Relaxed crystal structures

NiF2 (Pa-3), relaxed in r2SCAN:
{"group": "Pa-3", "cell": {"a": 4.94}, "sites": [["Ni", "4a", 0, 0, 0], ["F", "8c", 0.3441, 0.3441, 0.3441]]}

CdO2 (Pa-3), relaxed in PBEsol:
{"group": "Pa-3", "cell": {"a": 5.299}, "sites": [["Cd", "4a", 0, 0, 0], ["O", "8c", 0.4194, 0.4194, 0.4194]]}

PoO2 (Pa-3), relaxed in r2SCAN:
{"group": "Pa-3", "cell": {"a": 5.543}, "sites": [["Po", "4a", 0, 0, 0], ["O", "8c", 0.3345, 0.3345, 0.3345]]}
